Relaxed structures: Fm-3m LaSb(100) on P63/mmc Nb2GaC(10-10)

4 cells of LaSb(100) on 2 of Nb2GaC(10-10), with [001] along [1-210]; the film is strained by +3.5% and −4.4% in the plane and +0.5% along its normal. The learned potential PET-MAD placed the film on the substrate, for up to three pairs of terminations. DFT then relaxed up to 6 Å on each side of the interface, with the rest of the substrate held and the rest of the film rigid, and the same atoms of each slab alone.

The interface (20 C, 20 Ga, 16 La, 40 Nb and 16 Sb atoms), relaxed in r2SCAN+rVV10:
112
Lattice="6.2523 0 0 0 13.5402 0 0 0 40.32" pbc="T T F"
Ga 0.006 10.146 7.427
Ga 3.132 10.146 7.427
Nb 1.564 8.024 8.329
Nb 4.69 8.024 8.329
Nb 1.564 12.275 8.329
Nb 4.691 12.275 8.329
C 3.125 0.093 8.871
C 6.251 0.093 8.871
C 0 6.664 8.872
C 3.126 6.664 8.872
Nb 1.563 1.171 9.89
Nb 4.689 1.171 9.89
Nb 1.564 5.59 9.896
Nb 4.69 5.59 9.896
Ga 1.563 10.154 10.03
Ga 4.689 10.154 10.03
Ga 0.001 3.386 10.757
Ga 3.127 3.386 10.757
Nb 0.001 7.97 10.82
Nb 3.127 7.97 10.82
Nb 0.004 12.341 10.824
Nb 3.13 12.341 10.824
C 1.564 0.049 11.72
C 4.69 0.049 11.72
C 1.563 6.721 11.721
C 4.689 6.721 11.721
Nb 3.125 1.241 12.614
Nb 6.252 1.241 12.614
Nb 0 5.529 12.616
Nb 3.126 5.529 12.616
Ga 3.123 10.155 12.585
Ga 6.249 10.155 12.585
Ga 1.563 3.385 13.494
Ga 4.689 3.385 13.494
Nb 1.563 7.997 13.494
Nb 4.689 7.997 13.494
Nb 1.563 12.313 13.494
Nb 4.689 12.313 13.494
C 0 0 14.396
C 3.126 0 14.396
C 0 6.77 14.396
C 3.126 6.77 14.396
Nb 1.563 1.227 15.299
Nb 4.689 1.227 15.299
Nb 1.563 5.543 15.299
Nb 4.689 5.543 15.299
Ga 1.563 10.155 15.299
Ga 4.689 10.155 15.299
Ga 0 3.398 16.103
Nb 0 12.284 16.15
Ga 3.126 3.379 16.166
Nb 0 8.021 16.167
Nb 3.126 8.009 16.176
Nb 3.126 12.294 16.179
C 1.574 6.819 17.099
C 4.679 6.819 17.099
C 1.58 13.476 17.094
C 4.672 13.477 17.094
Nb 0 1.157 17.913
Nb 3.126 1.206 18.042
Nb 3.126 5.526 18.003
Nb 0 5.672 18.027
Ga 6.252 10.142 18.039
Ga 3.127 10.147 18.088
Ga 1.395 3.398 18.613
Ga 4.857 3.398 18.613
Nb 1.574 8.012 18.904
Nb 4.678 8.012 18.904
Nb 1.539 12.278 18.889
Nb 4.714 12.279 18.889
C 3.126 6.818 19.738
C 0 13.462 19.813
C 3.126 13.273 19.914
C 0 7.006 19.985
Nb 1.626 1.148 20.525
Nb 4.627 1.148 20.525
Ga 3.126 3.444 20.475
Nb 1.542 5.66 20.673
Nb 4.71 5.66 20.673
Ga 0 3.274 21.109
La 3.127 11.37 22.442
Sb 3.127 7.537 22.573
La 0 8.065 22.791
Sb 0 11.227 22.816
Sb 3.127 0.999 23.051
Sb 0 4.862 23.197
La 0 0.895 23.359
La 3.126 4.207 23.395
Sb 3.127 11.207 26.119
Sb 0 7.857 26.198
La 3.127 7.855 26.236
La 0.001 11.172 26.213
La 3.127 1.001 26.385
La 0.001 4.466 26.415
Sb 0.001 1.082 26.462
Sb 3.127 4.462 26.481
La 0.001 1.068 29.617
Sb 3.126 1.064 29.581
Sb 0 4.45 29.581
La 3.127 4.453 29.617
La 0.001 7.838 29.617
Sb 3.126 7.835 29.581
Sb 0 11.22 29.581
La 3.127 11.223 29.617
La 3.129 1.068 32.742
La 0.003 4.453 32.742
La 3.129 7.838 32.742
La 0.003 11.223 32.742
Sb 0.003 1.069 32.921
Sb 3.129 4.454 32.921
Sb 0.003 7.839 32.921
Sb 3.129 11.224 32.921

The slab of P63/mmc Nb2GaC(10-10) alone (20 C, 20 Ga and 40 Nb atoms), relaxed in r2SCAN+rVV10:
80
Lattice="6.2523 0 0 0 13.5402 0 0 0 28" pbc="T T F"
Ga 0.006 10.146 7.031
Ga 3.132 10.146 7.031
Nb 1.564 8.024 7.933
Nb 4.69 8.024 7.933
Nb 1.564 12.275 7.933
Nb 4.691 12.275 7.933
C 3.125 0.093 8.476
C 6.251 0.093 8.476
C 0 6.664 8.477
C 3.126 6.664 8.477
Nb 1.563 1.171 9.494
Nb 4.689 1.171 9.494
Nb 1.564 5.59 9.5
Nb 4.69 5.59 9.5
Ga 1.563 10.154 9.634
Ga 4.689 10.154 9.634
Ga 0.001 3.386 10.362
Ga 3.127 3.386 10.362
Nb 0.001 7.97 10.424
Nb 3.127 7.97 10.424
Nb 0.004 12.341 10.428
Nb 3.13 12.341 10.428
C 1.564 0.049 11.325
C 4.69 0.049 11.325
C 1.563 6.721 11.325
C 4.689 6.721 11.325
Nb 3.125 1.241 12.218
Nb 6.252 1.241 12.218
Nb 0 5.529 12.22
Nb 3.126 5.529 12.22
Ga 3.123 10.155 12.19
Ga 6.249 10.155 12.19
Ga 1.563 3.385 13.098
Ga 4.689 3.385 13.098
Nb 1.563 7.997 13.098
Nb 4.689 7.997 13.098
Nb 1.563 12.313 13.098
Nb 4.689 12.313 13.098
C 0 0 14
C 3.126 0 14
C 0 6.77 14
C 3.126 6.77 14
Nb 1.563 1.227 14.903
Nb 4.689 1.227 14.903
Nb 1.563 5.543 14.903
Nb 4.689 5.543 14.903
Ga 1.563 10.155 14.903
Ga 4.689 10.155 14.903
Ga 0 3.385 15.838
Ga 3.126 3.385 15.838
Nb 0 8.022 15.787
Nb 3.126 8.022 15.787
Nb 0 12.288 15.786
Nb 3.126 12.288 15.786
C 1.563 6.827 16.688
C 4.689 6.827 16.688
C 1.563 13.482 16.689
C 4.689 13.482 16.689
Nb 0 1.183 17.566
Nb 3.126 1.183 17.566
Nb 0 5.587 17.566
Nb 3.126 5.587 17.566
Ga 3.125 10.155 17.743
Ga 6.252 10.155 17.743
Ga 1.563 3.385 18.38
Ga 4.689 3.385 18.38
Nb 1.563 7.948 18.532
Nb 4.689 7.948 18.532
Nb 1.563 12.361 18.532
Nb 4.689 12.361 18.532
C 0 6.828 19.522
C 3.126 6.828 19.522
C 0 13.481 19.521
C 3.126 13.481 19.521
Nb 1.563 1.293 20.105
Nb 4.689 1.293 20.105
Nb 1.563 5.476 20.105
Nb 4.689 5.476 20.105
Ga 0 3.384 21.048
Ga 3.126 3.384 21.048

The strained slab of Fm-3m LaSb(100) alone (16 La and 16 Sb atoms), relaxed in r2SCAN+rVV10:
32
Lattice="6.2523 0 0 0 13.5402 0 0 0 23.04" pbc="T T F"
Sb 3.13 1.042 6.581
Sb 0.003 4.426 6.581
Sb 3.13 7.811 6.581
Sb 0.003 11.196 6.581
La 0.003 1.037 6.711
La 3.129 4.421 6.711
La 0.003 7.806 6.711
La 3.129 11.191 6.711
Sb 0.002 1.036 9.903
La 3.128 1.032 9.863
La 0.002 4.417 9.863
Sb 3.128 4.421 9.903
Sb 0.002 7.806 9.903
La 3.128 7.802 9.863
La 0.002 11.188 9.863
Sb 3.128 11.191 9.903
Sb 3.126 1.024 13.133
Sb 0 4.409 13.133
Sb 3.126 7.794 13.133
Sb 0 11.18 13.133
La 0.001 1.028 13.169
La 3.127 4.413 13.169
La 0.001 7.798 13.169
La 3.127 11.183 13.169
La 3.129 1.028 16.294
La 0.003 4.413 16.294
La 3.129 7.798 16.294
La 0.003 11.183 16.294
Sb 0.003 1.028 16.473
Sb 3.129 4.413 16.473
Sb 0.003 7.798 16.473
Sb 3.129 11.184 16.473
